Relaxed surfaces of Ag2TlZn2As3O12 (C2/c)

Miller indices refer to the conventional cell with roughly a = 12.3 Å, b = 12.9 Å, c = 6.7 Å, beta = 114.5°. A slab's termination, or an adsorbate's site, needn't be the most stable one. Unless it was free, the lattice is the bulk crystal's, which may come from another functional.

A (010) slab (8 Ag, 12 As, 48 O, 4 Tl and 8 Zn atoms), relaxed in r2SCAN:
80
Lattice="6.8058 0 0 -1.8367 11.2636 0 0 0 27.643" pbc="T T F"
Ag 3.578 0.158 7.296
O -0.635 3.954 7.342
O 2.134 7.283 7.337
Ag 0.749 5.618 7.538
O 5.314 1.446 8.386
O 2.996 9.791 8.357
As 5.703 3.088 8.679
As 2.63 8.144 8.668
O 2.209 1.261 8.818
O -0.641 10.002 8.828
O 4.242 3.748 9.372
O 4.104 7.516 9.351
Zn 2.259 3.085 9.608
Zn -0.712 8.194 9.593
O 0.169 3.126 9.808
O 1.383 8.102 9.821
As -0.127 11.247 9.831
O 2.051 5.107 10.11
O -0.508 6.169 10.114
Tl 3.329 11.236 10.104
Tl 4.177 5.635 10.667
O 1.2 10.831 10.837
O 0.42 0.441 10.866
As 0.775 5.643 11.136
O 2.297 2.381 11.512
O -0.723 8.882 11.518
O 5.02 1.778 11.596
O 3.372 9.477 11.597
Zn 0.168 2.451 11.781
Zn 1.403 8.824 11.768
O 0.203 4.441 12.164
O 1.356 6.829 12.175
As 3.734 2.568 12.386
As 4.655 8.688 12.4
O 4.073 4.228 12.478
O 4.302 7.032 12.485
Ag 1.709 0.005 13.531
O 0.168 1.827 13.74
O 1.406 9.439 13.731
Ag 2.473 5.614 13.817
Ag 5.876 5.614 13.826
O 3.571 1.827 13.903
O 4.809 9.439 13.912
Ag 5.112 0.005 14.112
O 0.67 4.228 15.165
O 0.899 7.032 15.158
As 1.252 8.688 15.243
As 0.331 2.568 15.257
O 3.606 4.441 15.479
O 4.759 6.829 15.468
Zn 3.571 2.451 15.862
Zn 4.806 8.824 15.875
O 1.617 1.778 16.047
O -0.031 9.477 16.046
O 5.7 2.381 16.131
O 2.68 8.882 16.125
As 4.178 5.643 16.507
O 3.823 0.441 16.777
O 4.602 10.831 16.806
Tl 0.774 5.635 16.976
O 5.454 5.107 17.533
O 2.895 6.169 17.529
Tl -0.074 11.236 17.539
O 3.572 3.126 17.835
O 4.786 8.102 17.822
As 3.276 11.247 17.812
Zn 5.662 3.085 18.035
Zn 2.691 8.194 18.05
O 0.839 3.748 18.271
O 0.701 7.516 18.292
O 5.612 1.261 18.825
O 2.762 10.002 18.815
As 2.3 3.088 18.964
As -0.772 8.144 18.975
O 1.911 1.446 19.257
O -0.407 9.791 19.286
Ag 4.152 5.618 20.105
Ag 0.175 0.158 20.347
O 2.768 3.954 20.301
O 5.537 7.283 20.306

A (110) slab (8 Ag, 12 As, 48 O, 4 Tl and 8 Zn atoms), relaxed in r2SCAN:
80
Lattice="6.8058 0 0 2.4846 8.6493 0 0 0 31.5605" pbc="T T F"
O 3.241 4.377 7.189
O 6.135 4.273 7.311
Ag 3.204 7.575 7.755
Zn 8.065 4.416 7.88
As 4.662 4.558 8.086
O 6.388 0.984 8.574
O 8.309 6.195 8.655
O 4.69 6.117 8.772
O 2.168 0.491 9.343
O 1.43 3.074 9.274
O 4.55 3.442 9.446
Tl 4.33 1.303 9.555
As 0.824 1.543 9.61
As 8.123 6.773 10.215
O 6.773 7.828 10.193
Zn 4.77 7.24 10.453
O 2.698 7.595 10.722
O 7.057 1.635 11.195
O 7.79 5.525 11.316
Ag 2.573 3.672 11.377
Ag 5.94 3.728 11.409
O 4.101 1.825 11.761
O 4.779 5.734 11.75
O 4.805 8.465 12.347
Zn 0.261 0.109 12.54
As 3.71 0.605 12.877
O 7.528 8.181 12.945
As 4.193 5.761 13.331
O 7.445 3.752 13.351
O 3.545 4.221 13.542
Tl 7.633 5.989 13.535
O 2.927 6.881 13.619
O 6.936 1.165 14.305
O 3.526 1.222 14.446
O 5.497 6.196 14.352
As 7.084 2.804 14.711
Zn 3.631 3.155 15.214
O 5.693 3.4 15.442
Ag 4.16 8.469 15.618
O 1.608 2.903 15.784
O 7.682 5.747 15.777
Ag 5.13 0.18 15.942
O 3.598 5.25 16.119
Zn 5.659 5.494 16.346
As 2.207 5.845 16.849
O 5.765 7.427 17.114
O 3.793 2.453 17.209
O 2.354 7.485 17.256
O 6.364 1.769 17.942
Tl 1.658 2.66 18.025
O 5.746 4.428 18.019
As 5.098 2.889 18.229
O 1.845 4.898 18.209
O 1.763 0.468 18.615
As 5.58 8.045 18.683
Zn 9.029 8.54 19.02
O 4.485 0.185 19.213
O 4.511 2.915 19.81
O 5.19 6.825 19.8
O 1.5 3.124 20.245
Ag 3.35 4.921 20.151
Ag 6.717 4.977 20.183
O 2.234 7.014 20.366
O 6.593 1.055 20.838
Zn 4.52 1.41 21.108
As 1.168 1.876 21.346
O 2.518 0.821 21.367
As 8.466 7.106 21.951
Tl 4.961 7.346 22.006
O 4.74 5.207 22.114
O 7.123 8.158 22.217
O 7.861 5.575 22.286
O 4.6 2.533 22.788
O 0.982 2.454 22.905
O 2.902 7.665 22.986
As 4.629 4.091 23.474
Zn 1.225 4.234 23.68
Ag 6.086 1.074 23.806
O 3.156 4.376 24.249
O 6.05 4.272 24.371

A (120) slab (16 Ag, 24 As, 96 O, 8 Tl and 16 Zn atoms), relaxed in r2SCAN:
160
Lattice="6.8058 0 0 3.1325 26.074 0 0 0 26.8278" pbc="T T F"
O 9.331 25.532 7.208
O 3.524 16.288 7.518
O 3.282 6.996 8.135
O 5.55 13.999 8.184
O 6.466 3.291 8.289
O 6.196 7.064 8.305
O 4.827 11.249 8.485
O 1.861 14.244 8.462
As 2.386 15.813 8.672
O 4.637 20.933 8.717
As 8.975 25.9 8.741
Zn 1.366 6.762 8.801
Tl 5.398 16.094 8.823
O 7.716 16.741 8.773
O 2.297 2.487 8.896
O 2.745 18.98 8.936
O 4.405 0.808 9.008
Ag 3.104 22.594 8.972
As 4.683 6.813 9.065
Ag 6.286 9.571 9.084
O 5.577 18.376 9.068
Tl 4.49 3.09 9.2
As 5.163 12.727 9.23
As 0.932 3.421 9.409
Ag 3.226 9.91 9.423
Zn 7.683 18.586 9.389
Ag 6.311 22.231 9.398
Zn 2.38 0.458 9.472
As 4.259 19.469 9.467
O 0.299 0.576 9.633
O 1.532 4.993 9.559
O 8.62 24.39 9.571
O 4.644 5.263 9.826
O 5.499 24.577 9.94
O 1.463 8.398 10.009
Zn 1.704 13.13 10.012
O 3.338 16.138 10.097
O 4.631 8.053 10.246
O 6.585 12.416 10.179
O 3.856 13.152 10.217
O 8.072 22.014 10.863
O 0.385 3.016 10.958
O 5.755 15.276 11.073
O 7.488 19.29 11.213
O 4.262 19.524 11.178
O 4.264 22.571 11.214
O 4.19 3 11.433
O 1.941 11.62 11.414
O 8.43 14.612 11.39
O 2.405 0.896 11.47
As 4.887 24.119 11.454
Zn 3.782 14.758 11.593
Zn 0.283 1.118 11.679
Ag 2.661 4.919 11.722
As 1.289 8.323 11.713
Tl 8.308 24.25 11.709
Ag 6 4.899 11.816
Ag 2.41 17.711 11.825
O 5.111 0.463 11.917
O 6.727 9.292 12.045
O 4.532 10.779 11.95
As 7.707 20.795 11.988
O 3.631 25.067 12.114
As 3.805 1.522 12.169
O 1 6.732 12.233
Zn 4.713 8.613 12.172
As 6.999 14.967 12.195
Tl 6.621 11.556 12.308
Ag 5.608 17.988 12.356
O 2.663 8.892 12.488
Zn 4.273 21.064 12.536
As 3.229 11.713 12.555
O 6.2 24.183 12.564
O 4.857 6.731 12.807
O 3.767 13.259 12.928
O 6.338 21.225 12.851
O 3.869 16.251 12.994
O 9.047 20.61 13.027
O 7.189 16.362 13.131
O 6.624 13.611 13.166
O 0.265 1.541 13.697
O 0.83 4.291 13.662
O 3.584 1.652 13.834
O 8.345 23.366 13.801
O 3.686 4.644 13.9
O 2.597 11.172 14.021
O 4.248 22.751 13.977
As 4.225 6.19 14.273
O 4.791 9.011 14.34
O 4.387 19.793 14.264
Zn 6.314 22.912 14.292
Tl 0.832 6.347 14.519
Ag 4.978 25.989 14.472
As 0.454 2.935 14.633
O 6.454 11.17 14.595
Zn 2.741 9.289 14.656
As 3.649 16.381 14.659
O 6.955 18.91 14.714
O 7.533 8.611 14.783
As 2.879 23.182 14.84
O 2.921 7.123 14.878
O 2.343 17.44 14.911
Ag 5.043 0.192 15.003
Ag 8.26 13.004 15.012
As 6.164 9.58 15.115
Ag 4.793 12.983 15.106
Zn 7.17 16.785 15.149
Tl 9.084 19.727 15.119
Zn 3.672 3.145 15.235
O 5.83 3.291 15.438
O 5.513 6.283 15.414
O 3.264 14.903 15.395
O 5.049 17.006 15.358
As 5.699 19.858 15.374
O 6.322 21.406 15.614
O 6.325 24.453 15.649
O 3.098 24.687 15.615
O 1.699 2.627 15.754
O 7.069 14.887 15.87
O 9.32 21.962 15.964
O 3.598 4.75 16.611
O 0.869 5.487 16.649
O 2.822 9.85 16.582
O 4.115 1.764 16.731
Zn 5.75 4.772 16.815
O 5.99 9.505 16.819
O 5.087 19.4 16.888
O 2.809 12.639 17.002
O 7.155 17.327 17.195
O 5.922 12.91 17.269
O 8.772 19.586 17.257
Ag 4.228 7.992 17.405
As 6.522 14.482 17.419
Zn 5.073 17.444 17.356
Ag 4.275 21.746 17.43
As 6.327 24.508 17.361
Zn 9.709 25.391 17.439
As 2.291 5.176 17.598
Tl 2.964 14.812 17.628
Ag 1.168 8.331 17.744
As 2.771 11.089 17.763
O 3.049 17.095 17.82
O 5.009 25.6 17.76
O 5.156 15.416 17.932
Ag 7.482 21.383 17.856
O 7.841 24.996 17.891
Tl 2.056 1.809 18.005
Zn 6.088 11.141 18.027
O 6.544 1.162 18.055
As 8.417 18.077 18.087
O 5.949 23.044 18.111
As 5.067 2.09 18.156
O 2.627 6.653 18.343
O 5.593 3.659 18.366
O 8.063 10.838 18.523
O 7.794 14.612 18.539
O 1.904 3.904 18.644
O 4.172 10.907 18.693
O 3.93 1.614 19.31
O 8.061 18.445 19.62

A (22-1) slab (12 Ag, 18 As, 72 O, 6 Tl and 12 Zn atoms), relaxed in r2SCAN with the first 44 atoms held:
120
Lattice="8.9991 0 0 -4.3363 13.4096 0 0 0 26.8962" pbc="T T F"
O 6.453 3.229 11.204
Zn 3.106 0.853 11.356
Ag 2.331 6.705 11.37
Zn 1.557 12.557 11.384
O -1.79 10.181 11.536
O 2.833 4.359 11.862
Zn 5.473 9.002 11.892
Ag 8.363 1.318 12.267
Tl 5.032 4.669 12.27
O 7.115 5.56 12.263
O 0.035 7.525 12.329
O 3.437 12.374 12.274
O 5.089 0.775 12.425
O 0.203 3.584 12.479
O 0.565 11.224 12.476
O 4.032 7.826 12.592
As -1.098 11.187 12.738
O -1.884 12.707 12.653
O 2.291 1.915 12.995
As 1.825 3.561 12.973
As -1.224 6.815 13.221
O 5.163 10.458 13.362
O -2.379 7.992 13.548
Ag 1.392 9.225 13.455
As 4.008 11.635 13.69
As 5.295 1.479 13.937
O 4.83 3.125 13.915
As 3.882 7.262 14.172
O 4.668 5.742 14.257
O -1.248 10.624 14.319
O 6.917 1.455 14.432
O 2.219 7.225 14.434
O 2.031 4.265 14.485
Tl 2.088 0.37 14.64
Ag 7.757 3.722 14.643
O -0.653 6.075 14.636
O 2.748 10.924 14.581
O 4.668 12.89 14.647
O 4.287 0.681 15.048
Zn -2.689 9.448 15.019
O 4.574 8.268 15.374
Zn 1.227 5.892 15.526
Ag 0.452 11.745 15.54
Zn 4.014 4.187 15.554
O -0.186 4.975 7.313
O 0.383 12.722 7.645
Ag 3.494 1.143 7.676
O -0.172 0.586 7.913
O 2.217 6.046 7.874
Zn 3.314 7.512 8.038
O 1.833 2.415 8.081
Zn 7.474 3.898 8.103
O 3.084 9.381 8.146
Tl 2.514 13.166 8.139
O 5.249 7.32 8.161
O 5.975 2.715 8.367
As 0.578 6.006 8.409
Ag -2.982 9.673 8.376
O -2.177 11.806 8.373
O -0.059 7.562 8.482
O 0.027 10.265 8.89
As -0.57 11.83 8.854
As 0.626 1.674 8.991
Ag 2.896 4.125 9.332
O 7.019 5.403 9.345
O -0.465 2.862 9.499
As 5.853 6.579 9.57
As 2.925 9.933 9.738
O 2.43 11.553 9.736
As 5.75 2.243 9.999
O 0.743 5.412 10.01
O 6.531 0.74 10.149
O 4.077 2.225 10.208
O -0.331 12.695 10.29
O 1.223 0.89 10.379
O 4.543 5.84 10.363
Tl -0.336 8.694 10.387
O 4.497 9.928 10.381
O -2.493 7.851 10.487
Ag -3.623 12.064 10.505
O 1.924 8.959 10.69
Zn -0.745 4.447 10.934
O 0.69 1.743 15.719
Zn 7.869 0.617 15.998
O 0.861 9.456 16.168
O 5.961 4.206 16.445
O 5.251 10.607 16.39
Ag 6.41 6.417 16.513
O -1.715 8.531 16.52
O -1.767 12.598 16.543
O 3.055 2.753 16.621
O 3.094 5.718 16.62
Tl 3.112 9.736 16.553
O 0.607 4.26 16.706
As 1.399 2.766 16.9
O 2.031 13.045 16.854
O 0.312 6.868 17.153
As -0.133 8.499 17.154
As -3.082 11.861 17.329
O 7.581 2.22 17.384
O 4.746 13.026 17.581
Ag 4.207 1.081 17.781
As 6.488 3.43 17.887
O 2.727 8.146 17.984
As 3.306 6.561 18.079
O 2.76 10.895 18.422
O 1.136 2.314 18.521
Ag 5.71 8.754 18.548
As 2.161 12.469 18.462
O 4.912 6.626 18.553
Tl 0.368 5.19 18.739
O -0.268 9.08 18.735
O -2.485 11.083 18.721
Zn 8.61 1.165 18.785
O 5.253 2.834 18.794
Zn -0.544 10.94 18.84
O 7.387 4.565 18.883
O 0.507 12.451 18.961
O 2.305 5.76 19.272
O 7.253 0.093 19.556
